Relaxed point defects in Ba2ZrO4 (I4/mmm)

Each is one defect in a periodic cell, named by the atoms that it adds and removes. Nearby atoms may have rearranged, and its site needn't be the most stable one. Unless it was free, the lattice is the bulk crystal's, which may come from another functional.

One interstitial Fe atom (Ba18FeO36Zr9, charge +2, atomic moments summing to 3.8 μB), loosely relaxed in r2SCAN:
64
Lattice="-6.2947 -6.2947 -6.7371 -6.2947 6.2947 -6.7371 6.2947 -6.2947 -6.7371" pbc="T T T"
O -6.284 -6.191 -18.122
O -4.226 -8.336 -15.612
O -4.191 -4.201 -15.568
Ba -2.097 -6.325 -15.454
Ba -2.099 -2.072 -15.454
Ba -6.29 -6.284 -15.434
Ba -6.288 -2.109 -15.434
Zr -4.242 -4.198 -13.555
O -2.097 -8.475 -13.53
O -2.098 -4.199 -13.462
O -8.392 -2.108 -13.477
O -10.485 -0.005 -13.473
Zr -8.393 -0.007 -13.455
O -6.301 -0.005 -13.471
O -4.194 -6.294 -13.447
O -0.001 -6.294 -13.446
O -6.274 -4.198 -13.39
O -4.194 -2.101 -13.448
O -0.003 -2.101 -13.446
Fe -2.098 -4.198 -11.556
Ba -10.473 -2.053 -11.489
Ba -6.31 -2.053 -11.487
O 0.008 -8.496 -11.384
Ba -2.099 -6.93 -11.351
O -8.393 -4.194 -11.365
O -8.394 -0.072 -11.35
O -4.207 0.101 -11.384
O -3.918 -4.194 -11.326
O -0.279 -4.196 -11.325
Ba -2.098 -1.459 -11.35
O 2.065 -6.353 -8.875
O -6.259 -2.041 -8.874
O -2.097 -6.323 -8.827
Ba 4.197 -4.197 -8.763
O -2.098 -2.071 -8.827
O -6.299 2.095 -8.83
O -2.096 2.097 -8.838
Ba -4.152 -4.198 -8.695
Ba -0.044 -4.198 -8.694
Ba -4.201 0.011 -8.698
Ba -4.203 4.182 -8.695
Zr -6.266 -6.278 -6.804
Zr 2.069 -6.277 -6.803
O 4.196 -6.216 -6.795
O -6.251 -4.198 -6.834
O 2.055 -4.197 -6.834
Zr -6.265 -2.119 -6.803
Zr 2.07 -2.118 -6.803
Zr -6.249 2.097 -6.818
O -2.098 -4.197 -6.724
O -4.189 -2.095 -6.735
Zr -2.098 -2.093 -6.719
O -0.006 -2.096 -6.736
O -2.098 0.008 -6.738
O -4.217 2.097 -6.652
Zr -2.098 2.098 -6.716
Ba -4.218 -4.196 -4.758
Ba 0.024 -4.198 -4.757
Ba 4.196 -4.2 -4.797
Ba -4.18 -0.05 -4.75
Ba -0.013 -0.047 -4.752
O 2.088 -2.2 -4.647
O -2.096 -2.025 -4.615
O 0.034 -0.062 -2.138

One interstitial Fe atom (Ba18FeO36Zr9, charge +4, atomic moments summing to 3.8 μB), loosely relaxed in r2SCAN:
64
Lattice="-6.2947 -6.2947 -6.7371 -6.2947 6.2947 -6.7371 6.2947 -6.2947 -6.7371" pbc="T T T"
O -6.266 -6.281 -18.118
O -4.184 -8.36 -15.592
O -4.346 -4.2 -15.554
Ba -2.11 -6.372 -15.496
Ba -6.263 -6.255 -15.455
Ba -6.27 -2.124 -15.459
Ba -2.107 -2.025 -15.496
O -2.11 -4.2 -13.714
Zr -4.152 -4.19 -13.554
O -8.401 -2.056 -13.632
O -2.118 -8.429 -13.53
Zr -0.012 -8.398 -13.48
O -0.04 -10.502 -13.44
O -4.199 -6.276 -13.41
O -0.029 -6.294 -13.441
O -4.192 -2.106 -13.443
O -0.023 -2.125 -13.409
O -6.259 -4.197 -13.309
Ba -2.117 -6.663 -11.609
Ba -2.104 -1.74 -11.61
Ba -10.451 -2.066 -11.515
Ba -6.337 -2.067 -11.509
O -0.003 -8.414 -11.38
O -8.407 -0.134 -11.418
O -4.215 0.017 -11.382
O -0.669 -4.3 -11.212
O -3.553 -4.101 -11.212
Fe -2.111 -4.202 -10.117
O -2.012 -5.646 -9.024
O -2.208 -2.758 -9.024
O 2.11 -6.308 -8.854
O -6.336 -2.102 -8.853
O -6.167 2.095 -8.817
O -2.113 2.092 -8.835
Ba 4.179 -4.204 -8.741
Ba -4.25 0.013 -8.725
Ba -4.254 4.154 -8.718
Ba -4.58 -4.205 -8.634
Ba 0.362 -4.197 -8.636
O -4.185 -6.289 -6.853
O -0.037 -2.113 -6.855
O -2.115 -0.051 -6.897
O -0.018 -6.282 -6.817
O 4.192 -6.266 -6.791
O -4.203 -2.119 -6.814
Zr -6.364 2.084 -6.817
Zr 2.086 -6.296 -6.745
Zr -2.102 -6.239 -6.683
O 2.112 -4.194 -6.703
Zr -2.12 -2.163 -6.683
Zr 2.074 -2.093 -6.744
Zr -2.109 2.094 -6.749
Zr -6.294 6.281 -6.745
O -4.255 2.091 -6.576
O -2.111 -4.201 -6.504
Ba 4.185 -4.196 -4.75
Ba -4.173 -0.033 -4.771
Ba -0.066 -0.042 -4.776
Ba -4.273 -4.202 -4.736
Ba 0.053 -4.202 -4.734
O -2.108 -1.974 -4.68
O -2.111 2.098 -4.652
O 2.041 -2.117 -4.644
O -0.034 -0.04 -2.118

One interstitial Fe atom (Ba18FeO36Zr9, atomic moments summing to 1.9 μB), loosely relaxed in r2SCAN:
64
Lattice="-6.2947 -6.2947 -6.7371 -6.2947 6.2947 -6.7371 6.2947 -6.2947 -6.7371" pbc="T T T"
O -4.11 -8.348 -15.592
O -8.392 -4.173 -15.645
O -4.226 -4.206 -15.636
Ba -6.269 -6.316 -15.477
Ba -2.095 -6.314 -15.487
Ba -10.505 -2.079 -15.476
Ba -6.281 -2.078 -15.475
Ba -2.098 -2.077 -15.494
O -6.307 -4.201 -13.556
O -8.393 -2.089 -13.573
O -4.207 -6.288 -13.494
Zr -4.209 -4.196 -13.524
O -2.098 -4.193 -13.491
O -4.209 -2.105 -13.505
O -0.085 -10.491 -13.445
Zr -4.175 -8.364 -13.442
Zr -0.02 -8.364 -13.441
O -2.097 -8.348 -13.432
O -2.098 -0.053 -13.435
Zr -4.177 -0.028 -13.446
Zr -0.018 -0.029 -13.447
Ba -10.435 -2.08 -11.555
Ba -6.351 -2.075 -11.555
Ba -2.095 -6.195 -11.49
Ba -2.098 -2.19 -11.49
O -4.22 -8.362 -11.359
O 0.021 -8.362 -11.358
O -4.284 -4.193 -11.448
O 0.084 -4.194 -11.449
O -8.394 -0.139 -11.369
O -4.205 -0.033 -11.36
O 0.008 -0.03 -11.36
O 2.189 -6.329 -8.854
O -2.098 -6.129 -8.884
Ba -4.737 -4.193 -8.91
Ba 0.549 -4.191 -8.916
O -2.097 -2.306 -8.891
O -6.378 -2.058 -8.854
O -6.264 2.093 -8.898
Ba 4.19 -4.199 -8.732
Ba -4.225 -0.02 -8.743
Fe -2.099 -4.212 -8.592
O -2.099 -0.014 -6.865
O -4.214 -6.288 -6.765
O 0.018 -6.287 -6.766
Zr -2.099 -6.241 -6.751
Zr -2.097 -2.154 -6.761
O -4.213 -2.108 -6.773
O 0.018 -2.11 -6.774
O -6.283 0.007 -6.759
Zr -6.281 2.099 -6.787
O -4.184 2.093 -6.82
Zr -2.098 2.097 -6.817
O -6.282 4.19 -6.768
O 2.183 -4.197 -6.707
O -2.098 -4.197 -6.47
Ba -4.235 -4.197 -4.778
Ba 0.041 -4.198 -4.775
Ba 4.194 -4.201 -4.757
Ba -4.136 -0.02 -4.815
Ba -0.062 -0.025 -4.819
O -2.097 2.092 -4.675
O -2.098 -1.96 -4.643
O -0.091 -0.031 -2.119

One interstitial Fe atom (Ba18FeO36Zr9, charge -2), loosely relaxed in r2SCAN:
64
Lattice="-6.2947 -6.2947 -6.7371 -6.2947 6.2947 -6.7371 6.2947 -6.2947 -6.7371" pbc="T T T"
O -6.248 -6.227 -18.115
O -4.348 -4.2 -15.641
Ba -2.099 -6.331 -15.442
Ba -6.284 -6.231 -15.43
Ba -6.286 -2.165 -15.429
Ba -2.099 -2.065 -15.442
O -2.098 -4.2 -13.819
O -2.097 -8.457 -13.517
O -4.221 -6.329 -13.502
O -4.22 -2.068 -13.507
O -10.483 0.001 -13.458
O -6.303 0.002 -13.456
O -6.305 -4.199 -13.397
Zr -4.127 -4.198 -13.448
Zr -0.07 -4.197 -13.448
O -8.392 -2.113 -13.375
Zr -8.393 -0.016 -13.423
Fe -2.098 -4.196 -11.824
Ba -6.255 -6.294 -11.492
Ba -6.253 -2.102 -11.493
O 0.046 -8.46 -11.376
O -4.139 -4.195 -11.36
O -0.058 -4.182 -11.361
O -4.241 0.063 -11.378
Ba -2.098 -6.64 -11.321
Ba -2.095 -1.75 -11.318
O -8.393 -0.008 -11.309
O -6.261 -6.291 -8.878
O 2.069 -6.291 -8.878
O -6.264 -2.102 -8.876
O 2.073 -2.104 -8.876
O -6.142 2.096 -8.904
Ba -4.019 -4.198 -8.809
Ba -0.179 -4.198 -8.812
O -2.097 2.095 -8.821
O -2.097 -6.435 -8.738
Ba 4.196 -4.198 -8.723
O -2.096 -1.963 -8.738
Ba -4.206 0.064 -8.694
Ba -4.205 4.128 -8.693
Zr -6.267 -6.281 -6.784
Zr 2.071 -6.282 -6.783
O 4.197 -6.234 -6.782
O -6.295 -4.197 -6.768
O 2.099 -4.198 -6.768
Zr -6.266 -2.114 -6.781
Zr 2.071 -2.115 -6.781
O -6.268 -0.033 -6.764
O -6.271 4.228 -6.771
O -2.098 -4.198 -6.725
O -4.188 -2.103 -6.72
Zr -2.098 -2.085 -6.686
O -0.007 -2.105 -6.72
O -4.186 2.096 -6.66
Zr -2.098 2.097 -6.67
O -2.098 0.012 -6.639
Ba -4.22 -4.199 -4.756
Ba 0.027 -4.198 -4.757
Ba 4.195 -4.198 -4.798
Ba -4.234 -0.001 -4.756
Ba -4.239 4.194 -4.755
O 2.053 -2.163 -4.639
O -2.098 -2.086 -4.572
O -2.1 2.098 -4.565

One interstitial Fe atom (Ba18FeO36Zr9, charge -1, atomic moments summing to 1 μB), loosely relaxed in r2SCAN:
64
Lattice="-6.2947 -6.2947 -6.7371 -6.2947 6.2947 -6.7371 6.2947 -6.2947 -6.7371" pbc="T T T"
O -4.117 -8.32 -15.596
O -8.392 -4.192 -15.65
O -4.216 -4.202 -15.64
Ba -2.096 -6.313 -15.489
Ba -10.502 -2.071 -15.475
Ba -6.287 -2.076 -15.472
Ba -2.096 -2.083 -15.489
O -8.393 -2.1 -13.572
O -0.078 -10.491 -13.456
Zr -4.179 -8.368 -13.458
Zr -0.016 -8.368 -13.457
O -4.203 -6.286 -13.491
O -6.304 -4.2 -13.547
Zr -4.208 -4.197 -13.523
O -2.098 -4.196 -13.516
O -4.205 -2.108 -13.497
Zr -4.18 -0.026 -13.459
Zr -0.016 -0.026 -13.458
O -2.098 -8.353 -13.437
O -2.098 -0.044 -13.44
Ba -2.098 -6.195 -11.491
Ba -2.099 -2.197 -11.492
Ba -10.426 -2.072 -11.548
Ba -6.358 -2.069 -11.546
O -4.204 -8.366 -11.361
O 0.006 -8.364 -11.359
O -4.255 -4.192 -11.45
O 0.058 -4.195 -11.449
O -8.393 -0.113 -11.363
O -4.198 -0.025 -11.36
O 0.001 -0.025 -11.36
O 2.176 -6.366 -8.858
O -2.099 -6.221 -8.896
Ba -4.647 -4.197 -8.893
Ba 0.459 -4.197 -8.892
O -2.094 -2.19 -8.897
O -6.375 -2.029 -8.856
O -6.272 2.096 -8.902
Ba 4.188 -4.197 -8.755
Ba -4.211 -0.029 -8.737
Ba 0.012 -0.025 -8.736
Fe -2.096 -4.206 -8.544
O -4.222 -6.304 -6.754
O 0.026 -6.304 -6.756
Zr -2.098 -6.228 -6.79
Zr -2.098 -2.166 -6.792
O -4.221 -2.092 -6.758
O 0.026 -2.092 -6.76
O -6.287 0.009 -6.755
O -2.098 -0.001 -6.844
Zr -6.283 2.099 -6.786
O -4.186 2.096 -6.812
Zr -2.098 2.097 -6.815
O -6.285 4.187 -6.757
O 2.175 -4.197 -6.715
O -2.098 -4.197 -6.47
Ba -4.228 -4.198 -4.787
Ba 0.03 -4.196 -4.784
Ba 4.198 -4.198 -4.773
Ba -4.132 -0.027 -4.81
Ba -0.063 -0.032 -4.81
O -2.097 2.097 -4.671
O -2.098 -1.983 -4.629
O -0.081 -0.068 -2.119

One interstitial Fe atom (Ba18FeO36Zr9, charge +1, atomic moments summing to 2.9 μB), loosely relaxed in r2SCAN:
64
Lattice="-6.2947 -6.2947 -6.7371 -6.2947 6.2947 -6.7371 6.2947 -6.2947 -6.7371" pbc="T T T"
O -4.096 -8.357 -15.589
O -8.391 -4.193 -15.627
O -4.247 -4.201 -15.63
Ba -6.257 -6.302 -15.481
Ba -2.097 -6.318 -15.477
Ba -6.259 -2.092 -15.481
Ba -2.099 -2.075 -15.478
O -8.393 -2.078 -13.568
O -4.2 -6.287 -13.494
O -6.308 -4.199 -13.538
Zr -4.207 -4.197 -13.523
O -2.098 -4.196 -13.482
O -4.202 -2.107 -13.497
O -0.078 -10.492 -13.429
Zr -4.176 -8.365 -13.436
O -2.098 -8.35 -13.42
Zr -0.019 -8.365 -13.436
Zr -8.393 -0.002 -13.432
Zr -4.177 -0.029 -13.437
O -2.098 -0.046 -13.422
Zr -0.019 -0.029 -13.437
Ba -2.098 -6.231 -11.51
Ba -2.098 -2.163 -11.51
Ba -10.463 -2.094 -11.548
Ba -6.322 -2.092 -11.547
O -4.232 -8.352 -11.359
O 0.034 -8.351 -11.358
O -4.304 -4.193 -11.437
O 0.107 -4.194 -11.437
O -8.394 -0.034 -11.389
O -4.227 -0.042 -11.359
O 0.032 -0.039 -11.359
O 2.197 -6.331 -8.852
O -2.098 -6.06 -8.881
Ba -4.793 -4.198 -8.89
Ba 0.595 -4.196 -8.891
O -2.099 -2.346 -8.883
O -6.392 -2.062 -8.852
O -6.242 2.097 -8.894
Fe -2.099 -4.202 -8.771
Ba 4.197 -4.198 -8.715
Ba -4.236 -0.007 -8.744
Ba -4.232 4.204 -8.743
O -4.205 -6.296 -6.78
O 0.009 -6.296 -6.781
O -4.204 -2.099 -6.783
O 0.009 -2.099 -6.784
O -6.291 0.008 -6.757
O -2.098 -0.023 -6.838
Zr -6.284 2.098 -6.787
O -4.183 2.096 -6.801
Zr -2.098 2.097 -6.809
O -6.29 4.188 -6.759
O -2.098 -4.198 -6.652
O 2.177 -4.197 -6.693
Zr -2.098 -2.099 -6.699
Ba -4.224 -4.196 -4.787
Ba 0.029 -4.198 -4.787
Ba -4.168 -0.008 -4.81
Ba -0.027 -0.008 -4.81
Ba 4.197 -4.199 -4.746
O -2.097 -2.062 -4.655
O -2.099 2.096 -4.669
O -0.098 -0.038 -2.115

One interstitial Fe atom (Ba18FeO36Zr9, charge +3, atomic moments summing to 2.9 μB), loosely relaxed in r2SCAN:
64
Lattice="-6.2947 -6.2947 -6.7371 -6.2947 6.2947 -6.7371 6.2947 -6.2947 -6.7371" pbc="T T T"
O -6.286 -6.191 -18.125
O -4.223 -8.32 -15.608
Ba -2.097 -6.359 -15.476
O -4.107 -4.197 -15.549
Ba -2.098 -2.031 -15.475
Ba -6.279 -6.305 -15.446
Ba -10.496 -2.091 -15.447
Ba -6.289 -2.091 -15.446
Zr -4.278 -4.198 -13.572
O -2.098 -8.476 -13.535
O -8.393 -2.102 -13.52
Zr -8.393 -0.003 -13.465
O -4.176 -6.28 -13.425
O -0.019 -6.28 -13.423
O -6.273 -4.197 -13.396
O -4.178 -2.115 -13.426
O -0.018 -2.115 -13.426
O -2.098 -4.198 -13.312
Fe -2.098 -4.197 -11.558
Ba -2.098 -10.486 -11.529
Ba -10.454 -2.034 -11.488
Ba -6.33 -2.035 -11.488
O 0.014 -8.493 -11.386
Ba -2.099 -6.955 -11.357
O -8.392 -4.192 -11.386
Ba -2.097 -1.443 -11.359
O -8.394 -0.092 -11.367
O -4.206 0.1 -11.385
O -3.836 -4.196 -11.305
O -0.361 -4.199 -11.305
O 2.064 -6.373 -8.871
O -2.098 -6.231 -8.858
O -2.099 -2.161 -8.859
O -6.264 -2.024 -8.871
Ba 4.197 -4.202 -8.769
O -6.382 2.097 -8.811
O -2.097 2.092 -8.846
Ba -4.169 -4.195 -8.655
Ba -0.027 -4.196 -8.655
Ba -4.211 -0.011 -8.709
Zr -6.269 -6.276 -6.801
Zr 2.072 -6.277 -6.799
O 4.196 -6.214 -6.796
O -6.249 -4.198 -6.838
O 2.053 -4.198 -6.837
Zr -6.269 -2.119 -6.799
Zr 2.073 -2.119 -6.799
O -2.098 0.002 -6.786
Zr -6.213 2.097 -6.835
O -4.19 -6.303 -6.746
O -0.007 -6.303 -6.745
O -2.098 -4.197 -6.689
O -4.189 -2.092 -6.743
Zr -2.098 -2.098 -6.728
O -0.007 -2.092 -6.745
O -4.218 2.098 -6.66
Zr -2.098 2.097 -6.737
Ba -4.224 -4.2 -4.752
Ba 0.029 -4.201 -4.752
Ba -4.155 -0.063 -4.752
Ba -0.038 -0.062 -4.752
O 2.083 -2.198 -4.649
O -2.096 -2.009 -4.63
O 0.035 -0.081 -2.136
